Relaxed crystal structures

BaLaCu3 (R-3m), relaxed in r2SCAN:
{"group": "R-3m", "cell": {"a": 4.354, "c": 48.211}, "sites": [["La", "6c", 0, 0, 0.0391], ["Ba", "6c", 0, 0, 0.1224], ["Cu", "6c", 0, 0, 0.3333], ["Cu", "6c", 0, 0, 0.2554], ["Cu", "6c", 0, 0, 0.4113]]}

BaCaCu3 (R-3m), relaxed in r2SCAN:
{"group": "R-3m", "cell": {"a": 4.28, "c": 47.999}, "sites": [["Ca", "6c", 0, 0, 0.0385], ["Ba", "6c", 0, 0, 0.1216], ["Cu", "6c", 0, 0, 0.3333], ["Cu", "6c", 0, 0, 0.2567], ["Cu", "6c", 0, 0, 0.41]]}

Ba2La2Cu13 (R-3m), relaxed in r2SCAN:
{"group": "R-3m", "cell": {"a": 5.051, "c": 51.168}, "sites": [["La", "6c", 0, 0, 0.0417], ["Ba", "6c", 0, 0, 0.1238], ["Cu", "9e", 0.5, 0, 0], ["Cu", "6c", 0, 0, 0.2936], ["Cu", "6c", 0, 0, 0.3731], ["Cu", "18h", 0.5, 0.5, 0.08]]}

Ba2Y2Cu13 (R-3m), relaxed in r2SCAN:
{"group": "R-3m", "cell": {"a": 4.948, "c": 50.919}, "sites": [["Y", "6c", 0, 0, 0.0402], ["Ba", "6c", 0, 0, 0.1233], ["Cu", "9e", 0.5, 0, 0], ["Cu", "6c", 0, 0, 0.2936], ["Cu", "6c", 0, 0, 0.3731], ["Cu", "18h", 0.5, 0.5, 0.0795]]}

BaTh2Cu6 (P6/mmm), relaxed in r2SCAN:
{"group": "P6/mmm", "cell": {"a": 4.337, "c": 11.667}, "sites": [["Ba", "1a", 0, 0, 0], ["Th", "2e", 0, 0, 0.3511], ["Cu", "4h", "1/3", "2/3", 0.2038], ["Cu", "2d", "1/3", "2/3", 0.5]]}
